Relaxed crystal structures

MgV2S4 (Fd-3m), relaxed in r2SCAN+rVV10:
{"group": "Fd-3m", "origin": 2, "cell": {"a": 10.215}, "sites": [["Mg", "8a", 0.125, 0.125, 0.125], ["V", "16d", 0.5, 0.5, 0.5], ["S", "32e", 0.2609, 0.2609, 0.2609]]}

Na3VH6 (P21/c), relaxed in r2SCAN+rVV10:
{"group": "P2_1/n", "cell": {"a": 5.417, "b": 5.554, "c": 7.682, "beta": 90.79}, "sites": [["V", "2a", 0, 0, 0], ["Na", "2d", 0, 0, 0.5], ["Na", "4e", 0.9882, 0.4586, 0.2534], ["H", "4e", 0.0973, 0.0497, 0.2203], ["H", "4e", 0.2342, 0.3225, 0.5468], ["H", "4e", 0.174, 0.2622, 0.9438]]}

KVH3 (Pm-3m), relaxed in r2SCAN+rVV10:
{"group": "Pm-3m", "cell": {"a": 3.883}, "sites": [["K", "1a", 0, 0, 0], ["V", "1b", 0.5, 0.5, 0.5], ["H", "3c", 0, 0.5, 0.5]]}

K2VMnH6 (Fm-3m), relaxed in r2SCAN+rVV10:
{"group": "Fm-3m", "cell": {"a": 7.808}, "sites": [["K", "8c", 0.25, 0.25, 0.25], ["V", "4a", 0, 0, 0], ["Mn", "4b", 0.5, 0.5, 0.5], ["H", "24e", 0.2494, 0, 0]]}

Na2VMnH6 (P4/mnc), relaxed in r2SCAN+rVV10:
{"group": "P4/mnc", "cell": {"a": 5.205, "c": 7.483}, "sites": [["Na", "4d", 0, 0.5, 0.25], ["V", "2a", 0, 0, 0], ["Mn", "2b", 0, 0, 0.5], ["H", "4e", 0, 0, 0.248], ["H", "8h", 0.2158, 0.2803, 0]]}

Na3V2Mn2H12 (P-4), relaxed in r2SCAN+rVV10:
{"group": "P-4", "cell": {"a": 5.148, "c": 7.411}, "sites": [["Na", "1b", 0, 0, 0.5], ["Na", "1c", 0.5, 0.5, 0], ["Na", "1d", 0.5, 0.5, 0.5], ["V", "2g", 0, 0.5, 0.2446], ["Mn", "2g", 0, 0.5, 0.7525], ["H", "2g", 0, 0.5, 0.9974], ["H", "2g", 0, 0.5, 0.4955], ["H", "4h", 0.2438, 0.7555, 0.2788], ["H", "4h", 0.2724, 0.2724, 0.2631]]}

Na2VCoH6 (Fm-3m), relaxed in r2SCAN+rVV10:
{"group": "Fm-3m", "cell": {"a": 7.025}, "sites": [["Na", "8c", 0.25, 0.25, 0.25], ["V", "4a", 0, 0, 0], ["Co", "4b", 0.5, 0.5, 0.5], ["H", "24e", 0.2691, 0, 0]]}

Na4RuH6 (R-3c), no spin, relaxed in r2SCAN+rVV10:
{"group": "R-3c", "cell": {"a": 8.986, "c": 11.195}, "sites": [["Ru", "6b", 0, 0, 0], ["Na", "6a", 0, 0, 0.25], ["Na", "18e", 0.376, 0, 0.25], ["H", "36f", 0.1713, 0.0296, 0.0889]]}

K8LiV4Mn3H24 (Pm-3m), relaxed in r2SCAN+rVV10:
{"group": "Pm-3m", "cell": {"a": 7.805}, "sites": [["K", "8g", 0.2492, 0.2492, 0.2492], ["Li", "1a", 0, 0, 0], ["Mn", "3d", 0.5, 0, 0], ["V", "3c", 0, 0.5, 0.5], ["V", "1b", 0.5, 0.5, 0.5], ["H", "6e", 0.2702, 0, 0], ["H", "6f", 0.2508, 0.5, 0.5], ["H", "12h", 0.2505, 0.5, 0]]}

Na8LiV4Mn3H24 (Pm-3m), relaxed in r2SCAN+rVV10:
{"group": "Pm-3m", "cell": {"a": 7.401}, "sites": [["Na", "8g", 0.2486, 0.2486, 0.2486], ["Li", "1a", 0, 0, 0], ["Mn", "3d", 0.5, 0, 0], ["V", "3c", 0, 0.5, 0.5], ["V", "1b", 0.5, 0.5, 0.5], ["H", "6e", 0.2614, 0, 0], ["H", "6f", 0.2502, 0.5, 0.5], ["H", "12h", 0.25, 0.5, 0]]}

Na4LiV2MnH12 (P4/mmm), relaxed in r2SCAN+rVV10:
{"group": "P4/mmm", "cell": {"a": 5.227, "c": 7.43}, "sites": [["Li", "1a", 0, 0, 0], ["Mn", "1d", 0.5, 0.5, 0.5], ["V", "1c", 0.5, 0.5, 0], ["V", "1b", 0, 0, 0.5], ["Na", "4i", 0, 0.5, 0.2373], ["H", "4j", 0.2593, 0.2593, 0], ["H", "4k", 0.249, 0.249, 0.5], ["H", "2g", 0, 0, 0.2582], ["H", "2h", 0.5, 0.5, 0.246]]}

K16LiV8Mn7H48 (Fm-3m), relaxed in r2SCAN+rVV10:
{"group": "Fm-3m", "cell": {"a": 15.61}, "sites": [["Li", "4a", 0, 0, 0], ["Mn", "4b", 0.5, 0.5, 0.5], ["Mn", "24e", 0.2503, 0, 0], ["V", "24d", 0, 0.25, 0.25], ["V", "8c", 0.25, 0.25, 0.25], ["K", "32f", 0.1237, 0.1237, 0.1237], ["K", "32f", 0.3737, 0.3737, 0.3737], ["H", "24e", 0.1341, 0, 0], ["H", "24e", 0.377, 0, 0], ["H", "48g", 0.1253, 0.25, 0.25], ["H", "96j", 0, 0.1255, 0.252]]}

K16LiMgV8Mn6H48 (Fm-3m), relaxed in r2SCAN+rVV10:
{"group": "Fm-3m", "cell": {"a": 15.628}, "sites": [["Li", "4a", 0, 0, 0], ["Mg", "4b", 0.5, 0.5, 0.5], ["Mn", "24e", 0.2501, 0, 0], ["V", "24d", 0, 0.25, 0.25], ["V", "8c", 0.25, 0.25, 0.25], ["K", "32f", 0.1236, 0.1236, 0.1236], ["K", "32f", 0.374, 0.374, 0.374], ["H", "24e", 0.134, 0, 0], ["H", "24e", 0.3715, 0, 0], ["H", "48g", 0.1256, 0.25, 0.25], ["H", "96j", 0, 0.1261, 0.2511]]}

K16LiCaV8Mn6H48 (Fm-3m), relaxed in r2SCAN+rVV10:
{"group": "Fm-3m", "cell": {"a": 15.73}, "sites": [["Li", "4a", 0, 0, 0], ["Ca", "4b", 0.5, 0.5, 0.5], ["Mn", "24e", 0.2468, 0, 0], ["V", "24d", 0, 0.25, 0.25], ["V", "8c", 0.25, 0.25, 0.25], ["K", "32f", 0.1242, 0.1242, 0.1242], ["K", "32f", 0.3724, 0.3724, 0.3724], ["H", "24e", 0.1325, 0, 0], ["H", "24e", 0.3618, 0, 0], ["H", "48g", 0.1257, 0.25, 0.25], ["H", "96j", 0, 0.1265, 0.2499]]}

K16LiV8Mn7H48 (P-3m1), relaxed in r2SCAN+rVV10:
{"group": "P-3m1", "cell": {"a": 5.642, "c": 36.924}, "sites": [["Li", "1a", 0, 0, 0], ["Mn", "1b", 0, 0, 0.5], ["Mn", "2c", 0, 0, 0.0676], ["Mn", "2d", "1/3", "2/3", 0.1246], ["Mn", "2d", "1/3", "2/3", 0.4389], ["V", "2d", "1/3", "2/3", 0.8186], ["V", "2d", "1/3", "2/3", 0.7519], ["V", "2d", "1/3", "2/3", 0.6848], ["V", "2d", "1/3", "2/3", 0.6181], ["K", "2d", "1/3", "2/3", 0.0276], ["K", "2d", "1/3", "2/3", 0.9102], ["K", "2c", 0, 0, 0.1598], ["K", "2d", "1/3", "2/3", 0.2204], ["K", "2c", 0, 0, 0.2819], ["K", "2d", "1/3", "2/3", 0.3432], ["K", "2c", 0, 0, 0.4052], ["K", "2d", "1/3", "2/3", 0.5296], ["H", "6i", 0.8563, 0.1437, 0.0363], ["H", "6i", 0.1659, 0.8341, 0.0957], ["H", "6i", 0.4987, 0.5013, 0.1542], ["H", "6i", 0.8105, 0.1895, 0.2155], ["H", "6i", 0.5225, 0.4775, 0.2817], ["H", "6i", 0.8106, 0.1894, 0.3479], ["H", "6i", 0.4994, 0.5006, 0.4093], ["H", "6i", 0.1666, 0.8334, 0.4694]]}

K16LiV8Mn7H48 (R3m), relaxed in r2SCAN+rVV10:
{"group": "R3m", "cell": {"a": 5.642, "c": 110.804}, "sites": [["Li", "3a", 0, 0, 0.0001], ["Mn", "3a", 0, 0, 0.0226], ["Mn", "3a", 0, 0, 0.3749], ["Mn", "3a", 0, 0, 0.1684], ["Mn", "3a", 0, 0, 0.5221], ["Mn", "3a", 0, 0, 0.8758], ["Mn", "3a", 0, 0, 0.6252], ["Mn", "3a", 0, 0, 0.9776], ["V", "3a", 0, 0, 0.7272], ["V", "3a", 0, 0, 0.7494], ["V", "3a", 0, 0, 0.7717], ["V", "3a", 0, 0, 0.7939], ["V", "3a", 0, 0, 0.8161], ["V", "3a", 0, 0, 0.2282], ["V", "3a", 0, 0, 0.2505], ["V", "3a", 0, 0, 0.2729], ["K", "3a", 0, 0, 0.3426], ["K", "3a", 0, 0, 0.6967], ["K", "3a", 0, 0, 0.0533], ["K", "3a", 0, 0, 0.4069], ["K", "3a", 0, 0, 0.0942], ["K", "3a", 0, 0, 0.4492], ["K", "3a", 0, 0, 0.1365], ["K", "3a", 0, 0, 0.4905], ["K", "3a", 0, 0, 0.8456], ["K", "3a", 0, 0, 0.1987], ["K", "3a", 0, 0, 0.5537], ["K", "3a", 0, 0, 0.9075], ["K", "3a", 0, 0, 0.5934], ["K", "3a", 0, 0, 0.9469], ["K", "3a", 0, 0, 0.3035], ["K", "3a", 0, 0, 0.6575], ["H", "9b", 0.8562, 0.1438, 0.0122], ["H", "9b", 0.1659, 0.8341, 0.0319], ["H", "9b", 0.4987, 0.5013, 0.0514], ["H", "9b", 0.8105, 0.1895, 0.0719], ["H", "9b", 0.5224, 0.4776, 0.0939], ["H", "9b", 0.811, 0.189, 0.116], ["H", "9b", 0.5227, 0.4773, 0.1381], ["H", "9b", 0.834, 0.166, 0.1585], ["H", "9b", 0.1668, 0.8332, 0.1786], ["H", "9b", 0.4999, 0.5001, 0.199], ["H", "9b", 0.8328, 0.1672, 0.219], ["H", "9b", 0.1437, 0.8563, 0.2395], ["H", "9b", 0.8564, 0.1436, 0.2615], ["H", "9b", 0.1679, 0.8321, 0.282], ["H", "9b", 0.5008, 0.4992, 0.3015], ["H", "9b", 0.8104, 0.1896, 0.3213]]}
